Relaxed structures from a DFT study of an O vacancy holding one H in amorphous In-Ga-Zn oxide (In:Ga:Zn = 3:1:1)

They can include metastable forms and reference structures, such as a clean host or a free molecule. Learned potentials proposed many of the starting structures, and made any amorphous part.

A periodic cell (Ga14HIn42O97Zn14, charge -1), relaxed in HSE06:
168
Lattice="13.011 0 0 0 13.011 0 0 0 13.011" pbc="T T T"
O 5.093 9.806 0.149
Zn 0.994 8.206 0.159
In 6.099 0.819 0.473
In 1.387 2.945 0.537
O 12.467 9.449 0.477
In 8.809 11.462 0.738
In 11.162 3.349 0.916
O 2.702 4.732 0.853
Zn 6.625 8.816 0.867
Ga 3.616 10.778 0.923
O 12.773 0.257 1.033
In 4.392 3.481 0.956
O 6.078 5.107 1.142
In 0.224 11.289 1.226
Zn 10.757 8.91 1.321
In 7.563 3.535 1.365
O 9.451 4.552 1.505
O 2.203 11.809 1.542
O 10.041 1.626 1.566
O 8.192 9.695 1.578
O 4.819 12.349 1.593
O 7.62 12.874 1.744
O 5.854 2.359 1.818
O 10.663 11.318 1.773
O 12.933 3.138 1.952
O 1.18 7.606 1.968
O 2.669 2.21 2.084
Zn 11.274 0.274 2.168
In 2.332 6.031 2.505
O 6.421 7.916 2.65
O 3.456 9.674 2.555
In 3.141 0.252 2.692
Ga 5.829 6.116 2.712
O 4.158 6.881 2.859
Zn 8.78 1.226 2.967
O 10.343 8.702 3.194
O 0.032 10.478 3.164
O 7.949 3.123 3.335
In 6.225 12.216 3.282
Ga 4.792 8.718 3.364
In 1.631 9.087 3.447
In 8.058 9.006 3.63
In 1.109 2.583 3.678
In 10.891 10.7 3.782
O 1.65 4.614 3.888
O 11.533 5.279 3.877
O 6.054 10.227 3.875
In 9.671 4.293 3.954
H 6.49 5.553 4.042
O 11.674 12.777 4.041
O 8.912 6.327 4.089
Zn 10.712 7.057 4.094
O 4.635 0.241 4.188
O 1.583 0.487 4.193
O 7.737 0.298 4.441
O 8.909 10.777 4.385
O 9.935 2.216 4.554
In 3.926 4.283 4.635
O 1.599 7.336 4.685
In 0.464 11.849 4.877
In 0.223 5.72 5.017
O 4.364 8.543 5.17
In 7.676 2.246 5.259
O 3.011 2.487 5.402
O 1.495 10.103 5.355
O 12.994 2.492 5.53
In 11.306 1.126 5.62
O 7.402 8.34 5.624
Ga 4.412 1.236 5.691
In 7.68 6.189 5.743
O 11.893 7.357 5.728
Ga 8.331 11.9 5.703
O 8.485 4.177 5.845
O 11.745 10.615 5.809
In 5.663 9.865 6.044
O 5.747 2.42 6.127
In 2.978 7.522 6.312
O 6.597 11.739 6.337
O 3.545 5.483 6.399
In 0.025 9.011 6.374
In 1.627 1.33 6.495
O 9.854 12.734 6.474
O 0.084 12.963 6.797
O 3.45 0.324 7.007
O 0.636 5.19 6.965
O 10.86 4.751 7.186
O 6.44 5.405 7.26
O 8.913 10.543 7.287
Ga 10.675 10.996 7.296
O 8.123 2.041 7.355
Ga 9.426 3.593 7.374
O 8.986 6.769 7.409
O 10.836 2.182 7.534
In 12.505 3.549 7.53
In 11.098 6.723 7.548
O 1.369 8.063 7.586
O 4.037 10.369 7.62
In 8.269 8.687 7.672
In 6.426 3.345 7.928
In 2.468 4.572 7.897
O 11.301 9.076 7.887
O 1.422 2.726 8.103
O 4.22 7.512 8.091
O 6.396 9.449 8.072
Zn 6.702 11.428 8.248
Ga 3.595 12.029 8.312
In 9.483 0.741 8.353
Ga 5.085 5.943 8.402
O 4.489 4.157 8.772
Zn 0.017 12.615 8.783
O 8.429 4.092 8.893
Ga 4.624 9.129 8.912
O 10.977 12.003 8.869
O 1.937 11.983 9.195
O 8.021 12.495 9.248
O 5.204 12.207 9.35
In 8.126 6.031 9.41
O 11.864 6.901 9.542
O 2.175 5.725 9.631
In 1.453 7.712 9.618
O 12.408 3.761 9.687
O 8.804 7.953 9.695
Ga 11.545 8.751 9.664
O 6.311 2.481 9.909
O 6.138 6.295 9.882
Zn 6.499 0.579 10.033
O 3.264 1.889 10.118
O 2.977 9.054 10.137
O 12.762 0.937 10.184
In 1.259 2.442 10.237
O 9.484 1.724 10.267
O 0.184 9.363 10.273
Zn 11.276 2.353 10.367
In 9.409 11.604 10.513
Ga 4.628 2.996 10.588
O 5.398 9.273 10.607
Zn 8.13 3.152 10.797
O 10.485 9.78 10.791
In 1.937 10.798 10.934
In 12.626 5.385 11.008
In 5.703 11.109 11.449
O 8.132 5.113 11.472
In 8.661 8.645 11.617
Zn 3.288 0.631 11.716
O 1.212 4.024 11.707
In 2.721 5.556 11.746
O 0.986 6.894 11.701
O 4.579 4.427 11.753
Ga 3.99 8.762 11.833
Zn 12.062 10.233 11.789
O 7.956 10.555 11.775
O 6.633 12.859 11.803
O 0.267 11.707 11.934
O 3.638 11.769 11.893
In 6.025 6.005 11.968
Ga 12.806 0.535 12.182
O 1.496 1.372 12.197
O 4.145 7.011 12.232
O 11.539 2.009 12.303
O 9.972 12.439 12.276
Zn 9.563 1.294 12.51
O 4.558 1.934 12.451
O 11.251 4.923 12.464
O 7.925 2.378 12.67
O 7.328 7.438 12.694
O 2.454 9.537 12.723
In 9.45 5.894 12.912
O 10.114 7.809 12.877

A periodic cell (Ga14HIn42O97Zn14, charge +1), relaxed in r2SCAN:
168
Lattice="13.011 0 0 0 13.011 0 0 0 13.011" pbc="T T T"
Zn 1.05 8.195 0.124
O 4.598 1.846 0.181
O 5.165 9.727 0.188
O 12.525 9.419 0.453
In 6.312 0.785 0.638
In 1.357 2.922 0.566
In 8.914 11.249 0.677
In 11.162 3.316 0.898
O 2.681 4.694 0.929
Zn 6.634 8.648 0.876
Ga 3.674 10.721 0.935
O 5.932 4.888 0.978
O 12.868 0.303 1.082
Zn 10.9 8.73 1.273
In 0.203 11.283 1.25
In 7.61 3.58 1.363
O 9.982 1.599 1.474
In 4.296 3.407 1.458
O 9.477 4.562 1.545
O 8.251 9.458 1.562
O 10.747 11.371 1.725
O 2.217 11.607 1.703
O 4.833 12.247 1.691
O 7.673 12.535 1.708
O 1.216 7.604 1.941
O 12.897 3.172 1.997
Zn 11.273 0.311 2.087
O 2.539 2.116 2.18
O 6.881 1.998 2.462
O 3.512 9.397 2.491
Ga 6.017 5.843 2.637
In 2.348 6.056 2.572
O 6.256 7.692 2.646
In 3.116 0.159 2.729
Zn 8.659 0.98 2.74
O 10.525 8.765 3.119
O 0.031 10.522 3.222
H 4.658 3.339 3.275
O 7.269 4.679 3.328
In 6.234 12.152 3.334
O 4.31 5.845 3.37
Ga 4.93 8.804 3.427
In 1.626 9.099 3.443
In 8.179 8.873 3.646
In 1.044 2.515 3.708
In 10.898 10.761 3.744
In 9.534 4.661 3.779
O 11.51 5.402 3.835
O 1.739 4.535 3.942
O 6.168 10.142 3.874
O 11.618 12.886 4.002
O 9.576 2.438 4.139
O 8.93 6.785 4.121
Zn 10.87 7.229 4.141
O 4.637 0.229 4.21
O 1.603 0.443 4.297
O 7.747 0.269 4.416
O 8.925 10.723 4.389
O 1.732 7.227 4.564
In 3.841 4.298 4.803
In 7.51 2.38 4.879
In 0.242 5.705 4.994
In 0.437 11.844 4.954
O 4.423 8.493 5.161
In 10.998 1.331 5.352
O 2.964 2.494 5.413
O 1.513 10.025 5.385
O 12.872 2.436 5.504
Ga 4.398 1.258 5.672
O 8.481 4.297 5.658
O 12.006 7.38 5.741
O 7.388 8.404 5.719
Ga 8.31 11.891 5.676
O 5.63 2.668 5.835
In 7.72 6.304 5.778
O 11.729 10.66 5.813
In 5.702 9.818 6.123
In 2.952 7.617 6.308
O 6.575 11.736 6.322
O 3.54 5.535 6.431
O 9.828 12.801 6.392
In 1.62 1.271 6.53
In 13.007 9.084 6.493
O 0.605 5.143 6.942
O 0.221 12.82 6.894
O 8.055 2.08 7.05
O 10.883 4.771 7.03
O 3.534 0.393 7.073
O 6.368 5.407 7.073
Ga 9.4 3.667 7.179
O 10.724 2.221 7.333
O 8.919 10.625 7.319
Ga 10.667 11.148 7.258
O 9.022 6.779 7.431
In 12.466 3.489 7.517
In 11.159 6.71 7.554
O 1.348 8.009 7.607
O 4.048 10.343 7.616
In 6.486 3.361 7.745
In 8.354 8.736 7.751
In 2.391 4.6 7.901
O 11.26 9.037 7.899
O 1.441 2.688 8.13
O 4.242 7.552 8.054
O 6.45 9.477 8.159
In 9.373 0.842 8.261
Ga 5.078 5.959 8.271
Zn 6.731 11.458 8.253
Ga 3.628 12.018 8.322
O 4.475 4.116 8.564
O 8.416 4.077 8.72
O 10.975 12.082 8.848
Zn 0.064 12.576 8.831
Ga 4.662 9.136 8.954
O 2 11.992 9.248
O 7.992 12.582 9.241
In 8.164 5.993 9.396
O 5.21 12.153 9.382
O 12.376 3.736 9.643
O 2.211 5.707 9.645
O 11.893 6.877 9.56
In 1.476 7.708 9.666
O 8.833 7.918 9.734
Ga 11.546 8.731 9.686
O 6.338 2.5 9.761
O 6.136 6.177 9.786
Zn 6.39 0.601 10.04
O 12.811 0.911 10.212
O 9.493 1.754 10.22
Ga 4.635 3.173 10.215
O 3.025 9.048 10.154
O 3.423 1.838 10.307
In 1.364 2.35 10.267
O 0.195 9.368 10.266
Zn 11.308 2.324 10.381
In 9.444 11.641 10.438
Zn 8.104 3.089 10.748
O 5.457 9.223 10.653
O 10.487 9.794 10.793
In 12.627 5.346 10.995
In 2.02 10.828 10.994
O 8.135 4.997 11.396
In 5.743 11.091 11.504
O 4.536 4.344 11.581
In 8.661 8.633 11.642
O 1.19 3.972 11.705
O 1.014 6.853 11.715
In 2.735 5.48 11.8
Zn 12.082 10.24 11.775
O 7.962 10.558 11.765
O 6.526 12.933 11.814
In 6 5.862 11.9
Ga 4.046 8.698 11.854
Zn 3.488 0.718 11.989
O 0.307 11.691 11.986
O 3.69 11.792 12.048
Ga 12.866 0.519 12.206
O 1.583 1.336 12.24
O 10.004 12.411 12.24
O 11.57 1.966 12.302
O 4.18 6.946 12.291
O 11.208 4.864 12.431
Zn 9.551 1.249 12.471
O 7.876 2.337 12.675
O 7.394 7.253 12.706
O 2.517 9.505 12.726
In 9.417 5.873 12.837
O 10.193 7.759 12.797

A periodic cell (Ga14HIn42O97Zn14, charge +1), relaxed in HSE06:
168
Lattice="13.011 0 0 0 13.011 0 0 0 13.011" pbc="T T T"
Zn 1.058 8.196 0.119
O 4.58 1.865 0.165
O 5.153 9.745 0.185
O 12.535 9.425 0.455
In 6.267 0.768 0.633
In 1.391 2.947 0.559
In 8.879 11.241 0.697
In 11.166 3.285 0.889
O 2.71 4.684 0.925
Zn 6.619 8.654 0.891
Ga 3.671 10.733 0.936
O 5.922 4.89 0.964
O 12.839 0.261 1.07
In 0.23 11.272 1.246
In 7.607 3.593 1.312
Zn 10.903 8.754 1.284
O 9.982 1.59 1.491
In 4.319 3.392 1.477
O 9.494 4.54 1.524
O 8.226 9.46 1.599
O 10.712 11.325 1.732
O 2.225 11.634 1.689
O 4.822 12.261 1.694
O 7.641 12.524 1.713
O 1.245 7.604 1.938
O 12.908 3.159 1.961
Zn 11.244 0.259 2.072
O 2.539 2.115 2.186
O 6.826 1.999 2.328
In 2.344 6.044 2.546
O 3.501 9.421 2.51
Ga 6.012 5.84 2.624
In 3.111 0.164 2.743
Zn 8.591 1.019 2.712
O 6.22 7.69 2.654
O 10.536 8.748 3.136
O 0.042 10.522 3.211
H 4.67 3.343 3.293
O 7.295 4.692 3.268
O 4.293 5.829 3.347
In 6.216 12.146 3.333
Ga 4.916 8.814 3.441
In 1.624 9.09 3.45
In 1.017 2.504 3.677
In 8.169 8.868 3.663
In 10.905 10.739 3.747
In 9.486 4.651 3.77
O 1.706 4.534 3.91
O 11.468 5.375 3.884
O 6.154 10.148 3.888
O 11.61 12.865 4.004
O 8.903 6.783 4.145
O 4.629 0.216 4.213
O 9.555 2.421 4.16
Zn 10.843 7.21 4.167
O 1.591 0.444 4.288
O 7.733 0.258 4.41
O 8.939 10.699 4.396
O 1.713 7.223 4.566
In 3.763 4.316 4.768
In 7.597 2.293 5.04
In 0.226 5.706 4.986
In 0.433 11.843 4.952
O 4.401 8.509 5.172
In 11.011 1.317 5.345
O 3.002 2.494 5.408
O 1.49 10.025 5.373
O 12.874 2.427 5.473
Ga 4.421 1.249 5.678
O 8.501 4.292 5.688
O 7.367 8.392 5.727
Ga 8.322 11.863 5.674
In 7.73 6.3 5.81
O 11.997 7.37 5.764
O 11.74 10.654 5.816
O 5.704 2.58 5.899
In 5.695 9.818 6.127
In 2.951 7.596 6.304
O 6.592 11.718 6.32
O 3.511 5.526 6.407
O 9.824 12.798 6.388
In 1.633 1.285 6.501
In 0.002 9.072 6.484
O 0.615 5.106 6.902
O 0.248 12.834 6.88
O 3.525 0.389 7.057
O 8.099 2.088 7.136
O 6.356 5.404 7.066
Ga 9.414 3.67 7.228
O 10.885 4.777 7.155
O 10.75 2.218 7.311
O 8.934 10.602 7.3
Ga 10.677 11.119 7.263
O 9.019 6.805 7.446
In 12.478 3.484 7.517
In 11.144 6.729 7.57
O 1.357 8.009 7.6
O 4.058 10.357 7.617
In 6.488 3.376 7.767
In 8.324 8.743 7.754
In 2.389 4.608 7.895
O 11.291 9.053 7.907
O 1.45 2.694 8.109
O 4.241 7.545 8.056
O 6.438 9.482 8.156
In 9.431 0.808 8.272
Ga 5.1 5.97 8.291
Zn 6.721 11.468 8.252
Ga 3.633 12.03 8.316
O 4.474 4.146 8.567
O 8.394 4.114 8.738
O 10.966 12.077 8.842
Zn 0.089 12.587 8.816
Ga 4.647 9.143 8.946
O 2.013 11.979 9.246
O 8.019 12.563 9.246
In 8.181 6.02 9.424
O 5.216 12.18 9.37
O 2.184 5.713 9.629
O 11.867 6.877 9.57
O 12.427 3.722 9.653
In 1.487 7.718 9.656
O 8.818 7.947 9.734
Ga 11.553 8.733 9.691
O 6.325 2.505 9.753
O 6.159 6.197 9.791
Zn 6.426 0.604 10.04
O 12.836 0.912 10.21
O 9.519 1.773 10.176
Ga 4.632 3.186 10.208
O 3.017 9.053 10.151
O 3.399 1.877 10.307
In 1.353 2.375 10.259
O 0.201 9.351 10.27
Zn 11.332 2.315 10.384
In 9.434 11.617 10.459
O 5.43 9.261 10.645
Zn 8.129 3.114 10.726
O 10.496 9.793 10.799
In 12.653 5.346 10.985
In 2.033 10.838 10.991
O 8.181 5.046 11.4
O 4.548 4.383 11.546
In 5.731 11.104 11.507
O 1.216 3.986 11.704
O 1.025 6.85 11.705
In 8.648 8.62 11.65
In 2.746 5.488 11.78
Zn 12.101 10.238 11.773
O 7.958 10.538 11.784
O 6.524 12.931 11.82
In 5.995 5.893 11.899
Ga 4.041 8.717 11.852
Zn 3.466 0.737 11.979
O 0.323 11.693 11.973
O 3.689 11.806 12.033
Ga 12.878 0.518 12.207
O 1.568 1.361 12.247
O 11.561 1.943 12.301
O 4.169 6.963 12.265
O 9.954 12.4 12.253
O 11.259 4.854 12.436
Zn 9.545 1.244 12.474
O 7.924 2.382 12.624
O 7.352 7.288 12.69
O 2.518 9.521 12.72
In 9.48 5.853 12.833
O 10.155 7.76 12.829

A periodic cell (Ga14HIn42O97Zn14, charge +1), relaxed in r2SCAN:
168
Lattice="13.011 0 0 0 13.011 0 0 0 13.011" pbc="T T T"
Zn 1.022 8.201 0.123
O 5.106 9.784 0.155
In 6.122 0.812 0.451
In 1.424 2.909 0.499
O 12.514 9.44 0.477
In 8.817 11.34 0.735
O 2.665 4.704 0.799
In 11.172 3.34 0.892
Zn 6.564 8.701 0.885
Ga 3.616 10.788 0.857
In 4.455 3.558 0.956
O 12.834 0.303 1.054
O 6.185 5.079 1.131
In 0.253 11.302 1.227
In 7.626 3.48 1.287
Zn 10.892 8.775 1.315
O 9.992 1.638 1.556
O 9.473 4.527 1.587
O 2.235 11.79 1.587
O 4.846 12.337 1.574
O 8.088 9.606 1.657
O 7.666 12.822 1.718
O 5.9 2.351 1.839
O 10.667 11.365 1.769
O 12.955 3.179 1.921
O 1.214 7.559 1.928
Zn 11.284 0.283 2.105
O 2.699 2.234 2.11
In 2.273 5.941 2.483
O 3.425 9.552 2.476
O 6.056 7.789 2.613
In 3.187 0.267 2.685
Zn 8.892 0.945 2.949
Ga 6.013 5.93 2.926
O 4.208 5.334 3.106
O 10.425 8.713 3.158
O 0.045 10.475 3.168
In 6.26 12.223 3.245
In 1.61 9.035 3.443
Ga 4.85 8.97 3.402
O 7.725 3.435 3.456
In 1.042 2.509 3.614
H 7.026 4.1 3.678
In 8.122 8.898 3.654
In 10.898 10.718 3.76
In 9.714 4.397 3.939
O 11.576 5.337 3.858
O 6.097 10.263 3.903
O 1.671 4.515 3.95
O 8.895 6.493 4.042
O 11.688 12.816 4
Zn 10.763 7.114 4.132
O 4.683 0.229 4.183
O 1.625 0.474 4.225
O 7.774 0.286 4.414
O 9.851 2.237 4.397
O 8.905 10.753 4.36
O 1.77 7.192 4.578
In 3.688 4.349 4.84
In 0.481 11.827 4.879
In 0.249 5.715 5.052
O 4.369 8.538 5.128
In 7.777 2.2 5.29
O 3.111 2.465 5.345
O 1.514 10.03 5.356
O 12.991 2.479 5.494
In 11.271 1.158 5.558
O 7.353 8.368 5.617
Ga 4.514 1.214 5.693
In 7.55 6.18 5.662
O 11.961 7.373 5.726
Ga 8.333 11.841 5.717
O 8.546 4.212 5.814
O 11.745 10.648 5.799
O 5.782 2.513 6.033
In 5.661 9.871 6.093
In 2.978 7.599 6.336
O 6.586 11.781 6.34
O 9.845 12.764 6.436
In 1.665 1.304 6.45
O 3.608 5.532 6.487
In 13.008 9.066 6.45
O 0.115 12.94 6.785
O 3.507 0.341 6.997
O 0.733 5.155 6.97
O 10.934 4.778 7.079
O 8.913 10.556 7.243
O 8.969 6.755 7.332
Ga 10.675 11.033 7.286
O 8.123 2.058 7.368
Ga 9.472 3.66 7.362
O 6.498 5.412 7.357
O 10.827 2.207 7.457
In 12.539 3.533 7.514
In 11.072 6.745 7.544
O 1.36 8.049 7.588
O 4.035 10.358 7.615
In 8.286 8.68 7.657
In 6.436 3.336 7.935
O 11.275 9.089 7.888
In 2.501 4.547 7.982
O 1.454 2.68 8.076
O 4.275 7.541 8.055
O 6.426 9.475 8.105
In 9.508 0.756 8.348
Zn 6.723 11.446 8.256
Ga 3.62 12.039 8.314
Ga 5.085 5.956 8.448
O 4.506 4.147 8.787
Zn 0.035 12.617 8.761
O 8.528 4.088 8.912
Ga 4.644 9.133 8.935
O 10.987 12.024 8.854
O 1.957 12.003 9.19
O 8.034 12.503 9.239
In 8.095 6.023 9.369
O 5.215 12.199 9.362
O 11.918 6.911 9.521
O 2.27 5.771 9.641
In 1.427 7.711 9.636
O 12.401 3.752 9.653
O 8.866 7.927 9.668
Ga 11.541 8.752 9.673
O 6.346 2.482 9.918
O 6.125 6.336 9.93
Zn 6.51 0.579 10.031
O 3.314 1.847 10.099
O 2.997 9.037 10.133
O 12.76 0.917 10.173
In 1.291 2.389 10.216
O 9.512 1.693 10.279
O 0.184 9.393 10.265
Zn 11.291 2.358 10.369
In 9.418 11.619 10.517
Ga 4.659 2.961 10.631
O 5.434 9.23 10.625
Zn 8.175 3.143 10.78
O 10.485 9.782 10.798
In 1.939 10.789 10.918
In 12.597 5.364 11.012
O 8.113 5.06 11.485
In 5.745 11.077 11.461
In 8.697 8.615 11.603
Zn 3.33 0.601 11.7
O 1.204 3.997 11.657
In 2.727 5.55 11.747
O 0.973 6.88 11.696
O 4.588 4.415 11.769
Ga 4.006 8.732 11.837
Zn 12.046 10.248 11.805
O 7.976 10.525 11.816
O 6.678 12.84 11.786
O 3.659 11.746 11.926
In 6.055 5.974 12.013
O 0.278 11.699 11.963
Ga 12.819 0.521 12.174
O 1.532 1.326 12.174
O 11.548 1.981 12.301
O 4.159 6.997 12.322
O 10.029 12.389 12.299
O 11.191 4.897 12.447
Zn 9.575 1.232 12.481
O 4.572 1.931 12.46
O 7.933 2.299 12.63
O 7.418 7.385 12.74
O 2.455 9.532 12.707
In 9.396 5.899 12.943
O 10.188 7.784 12.854

A periodic cell (Ga14HIn42O97Zn14, charge +1), relaxed in HSE06:
168
Lattice="13.011 0 0 0 13.011 0 0 0 13.011" pbc="T T T"
Zn 1.026 8.19 0.131
O 5.088 9.798 0.148
In 6.102 0.821 0.465
In 1.449 2.918 0.502
O 12.517 9.433 0.487
In 8.776 11.354 0.735
O 2.703 4.695 0.792
In 11.179 3.311 0.882
In 4.499 3.587 0.889
Zn 6.541 8.698 0.895
Ga 3.615 10.794 0.862
O 12.816 0.243 1.039
O 6.18 5.092 1.116
In 0.288 11.273 1.219
In 7.63 3.512 1.278
Zn 10.854 8.843 1.33
O 9.494 4.507 1.549
O 10.008 1.614 1.566
O 2.244 11.795 1.593
O 4.838 12.36 1.59
O 8.046 9.637 1.67
O 7.641 12.834 1.728
O 5.907 2.385 1.808
O 10.623 11.298 1.768
O 12.959 3.157 1.895
O 1.252 7.553 1.937
Zn 11.268 0.22 2.084
O 2.66 2.217 2.129
In 2.283 5.926 2.463
O 3.418 9.567 2.501
O 6.025 7.8 2.62
In 3.175 0.272 2.7
Zn 8.871 0.972 2.953
Ga 6.014 5.938 2.951
O 4.193 5.385 3.142
O 10.383 8.714 3.187
O 0.048 10.469 3.161
In 6.244 12.248 3.259
O 7.757 3.405 3.444
Ga 4.842 8.979 3.422
In 1.611 9.032 3.454
In 1.022 2.509 3.601
H 7.074 4.076 3.667
In 8.097 8.985 3.659
In 10.904 10.708 3.772
O 1.655 4.52 3.926
O 11.594 5.319 3.878
O 6.083 10.288 3.914
In 9.74 4.366 3.967
O 11.68 12.795 4.003
O 8.935 6.383 4.064
Zn 10.749 7.097 4.132
O 4.672 0.248 4.187
O 1.617 0.474 4.234
O 7.76 0.3 4.426
O 9.865 2.225 4.413
O 8.917 10.793 4.364
O 1.752 7.211 4.604
In 3.639 4.372 4.833
In 0.475 11.826 4.88
In 0.253 5.727 5.05
O 4.364 8.562 5.152
In 7.793 2.196 5.314
O 3.129 2.488 5.366
O 1.484 10.031 5.353
O 12.99 2.463 5.477
In 11.277 1.144 5.559
In 7.556 6.157 5.632
O 7.375 8.359 5.58
Ga 4.514 1.223 5.705
O 11.95 7.364 5.743
Ga 8.339 11.857 5.726
O 8.558 4.181 5.831
O 11.747 10.64 5.807
O 5.815 2.463 6.075
In 5.665 9.88 6.099
In 2.978 7.6 6.343
In 1.666 1.315 6.436
In 13.003 9.051 6.447
O 6.599 11.767 6.35
O 3.576 5.536 6.483
O 9.849 12.763 6.45
O 0.131 12.944 6.778
O 0.731 5.123 6.942
O 3.497 0.344 6.992
O 10.926 4.77 7.159
O 8.921 10.54 7.234
O 6.465 5.39 7.29
O 8.954 6.758 7.341
Ga 10.675 11.023 7.291
O 8.15 2.052 7.387
Ga 9.472 3.641 7.384
O 10.845 2.195 7.457
In 12.54 3.527 7.518
In 11.053 6.744 7.546
O 1.361 8.053 7.588
In 8.28 8.675 7.637
O 4.053 10.369 7.619
In 6.454 3.344 7.93
O 11.284 9.085 7.89
In 2.49 4.553 7.98
O 1.455 2.684 8.069
O 4.265 7.532 8.069
O 6.427 9.459 8.087
Zn 6.726 11.44 8.266
Ga 3.626 12.047 8.311
In 9.521 0.746 8.359
Ga 5.106 5.953 8.419
O 4.499 4.16 8.78
Zn 0.052 12.619 8.754
O 8.489 4.106 8.904
Ga 4.641 9.134 8.928
O 10.982 12.015 8.856
O 1.97 11.988 9.189
O 8.053 12.49 9.255
In 8.128 6.038 9.388
O 5.221 12.207 9.357
O 11.882 6.898 9.524
O 2.217 5.761 9.635
In 1.438 7.72 9.631
O 12.432 3.738 9.662
O 8.856 7.946 9.666
Ga 11.536 8.74 9.671
O 6.339 2.482 9.899
O 6.153 6.309 9.899
Zn 6.526 0.577 10.044
O 3.301 1.873 10.107
O 2.989 9.043 10.132
O 12.786 0.913 10.177
In 1.29 2.399 10.217
O 9.521 1.716 10.261
O 0.182 9.367 10.261
Zn 11.313 2.341 10.376
In 9.423 11.594 10.527
Ga 4.657 2.987 10.585
O 5.413 9.262 10.616
Zn 8.176 3.16 10.774
O 10.493 9.772 10.805
In 1.952 10.794 10.916
In 12.627 5.358 10.996
O 8.158 5.104 11.482
In 5.729 11.089 11.467
In 8.68 8.613 11.603
Zn 3.329 0.623 11.706
O 1.23 3.998 11.663
O 4.602 4.431 11.739
In 2.732 5.552 11.726
O 0.981 6.873 11.692
Ga 3.999 8.745 11.832
Zn 12.074 10.22 11.799
O 7.971 10.521 11.814
O 6.649 12.843 11.808
O 0.292 11.686 11.947
O 3.651 11.758 11.923
In 6.059 5.997 11.986
Ga 12.837 0.51 12.175
O 1.528 1.339 12.186
O 11.549 1.956 12.303
O 4.154 7.001 12.27
O 9.976 12.388 12.304
O 11.246 4.889 12.447
Zn 9.568 1.237 12.477
O 4.578 1.948 12.454
O 7.95 2.337 12.627
O 7.362 7.429 12.7
O 2.452 9.538 12.706
In 9.466 5.881 12.929
O 10.131 7.797 12.896
